Relaxed structures: Zn0.125Cd0.875Se/ZnSe0.5Te0.5 on Zn0.25Cd0.75Se(001)

Each layer is strained to the substrate's lattice, and an alloy is one quasirandom cell.

Bulk ZnSe0.5Te0.5, strained in its (001) plane (ZnSe0.5Te0.5), relaxed in r2SCAN+rVV10:
{"group": "C2", "cell": {"a": 11.996, "b": 11.996, "c": 11.405, "beta": 90.0}, "sites": [["Se", "4c", 0.1206, 0.1252, 0.6304], ["Se", "4c", 0.1211, 0.1248, 0.1197], ["Se", "4c", 0.1249, 0.8792, 0.8799], ["Se", "4c", 0.1253, 0.3707, 0.8811], ["Te", "4c", 0.125, 0.3714, 0.3702], ["Te", "4c", 0.1252, 0.8788, 0.3697], ["Te", "4c", 0.1286, 0.6251, 0.1199], ["Te", "4c", 0.129, 0.6248, 0.6303], ["Zn", "2a", 0, 0.2488, 0], ["Zn", "2a", 0, 0.7626, 0], ["Zn", "2b", 0, 0.2381, 0.5], ["Zn", "2b", 0, 0.7502, 0.5], ["Zn", "4c", 0.0054, 0.0064, 0.76], ["Zn", "4c", 0.0063, 0.4932, 0.7606], ["Zn", "4c", 0.2376, 0.2499, 0.751], ["Zn", "4c", 0.2433, 0.0061, 0.5094], ["Zn", "4c", 0.2436, 0.9943, 0.0082], ["Zn", "4c", 0.2493, 0.2502, 0.231]]}

A superlattice of the two layers (20 Cd, 38 Se, 10 Te and 28 Zn atoms), relaxed in r2SCAN:
96
Lattice="8.4825 0 0 0 8.4825 0 0 0 35.5288" pbc="T T T"
Zn 8.435 0.05 0.709
Cd 4.279 4.134 0.741
Cd 8.454 4.223 0.651
Cd 4.296 0.101 0.793
Se 1.991 0.024 2.121
Se 2.101 4.224 2.217
Se 6.499 0.129 2.274
Se 6.392 4.113 2.334
Cd 2.1 6.393 3.72
Cd 6.381 6.377 3.734
Cd 2.092 2.095 3.777
Zn 6.409 2.11 3.779
Se 4.357 2.109 5.193
Se 8.378 2.122 5.262
Se 0.006 6.358 5.325
Se 4.235 6.363 5.286
Cd 4.26 0.021 6.84
Cd 4.26 4.211 6.849
Cd 8.467 0.015 6.865
Cd 8.469 4.223 6.877
Se 2.126 0.003 8.418
Se 2.121 4.238 8.446
Se 6.358 8.478 8.448
Se 6.365 4.241 8.476
Cd 2.09 2.106 10.022
Cd 6.391 2.102 10.038
Cd 2.086 6.378 10.04
Cd 6.388 6.377 10.049
Se 4.236 2.124 11.558
Se 4.241 6.353 11.588
Se 0.003 2.015 11.663
Se 8.471 6.474 11.697
Cd 4.251 0.012 13.14
Zn 8.467 0.025 13.134
Cd 8.459 4.228 13.141
Cd 4.27 4.223 13.153
Se 6.469 0.11 14.615
Se 2.005 8.478 14.56
Se 2.122 4.248 14.68
Se 6.365 4.13 14.768
Zn 6.377 2.069 16.14
Cd 6.387 6.414 16.136
Cd 2.126 2.087 16.19
Cd 2.096 6.398 16.206
Se 4.379 2.079 17.622
Se 8.361 2.091 17.625
Se 4.269 6.393 17.73
Se 8.455 6.382 17.777
Zn 8.448 0.047 19.043
Zn 4.359 4.215 18.955
Zn 8.374 4.185 18.96
Zn 4.279 0.02 19.052
Se 2.112 0.037 20.347
Se 6.374 0.021 20.408
Te 2.119 4.203 20.368
Se 6.372 4.216 20.401
Zn 6.438 6.365 21.694
Zn 2.037 6.471 21.737
Zn 2.12 2.012 21.835
Zn 6.367 2.112 21.768
Se 4.269 2.077 23.14
Se 8.459 2.084 23.134
Se 8.46 6.396 23.126
Te 4.258 6.39 23.171
Zn 8.48 4.236 24.423
Zn 8.393 0.005 24.528
Zn 4.243 4.119 24.533
Zn 4.343 0.107 24.639
Te 2.093 0.036 26.037
Se 6.4 0.041 26.021
Te 2.086 4.203 26.027
Te 6.395 4.211 26.024
Zn 6.363 6.473 27.414
Zn 6.457 2.022 27.529
Zn 2.123 6.36 27.526
Zn 2.007 2.12 27.639
Te 4.267 2.103 29.039
Se 8.439 2.088 29.028
Te 4.278 6.384 29.032
Te 8.446 6.389 29.011
Zn 8.37 4.142 30.416
Zn 8.475 0.092 30.509
Zn 4.241 0.004 30.618
Zn 4.357 4.242 30.568
Se 2.076 0.026 31.902
Se 6.401 0.027 31.892
Te 2.061 4.229 31.918
Se 6.423 4.216 31.945
Zn 6.495 6.396 33.222
Zn 6.394 2.088 33.296
Zn 1.965 6.479 33.325
Zn 2.09 2.021 33.371
Se 4.264 2.094 34.587
Te 4.267 6.38 34.63
Se 8.458 2.001 34.707
Se 8.434 6.498 34.76
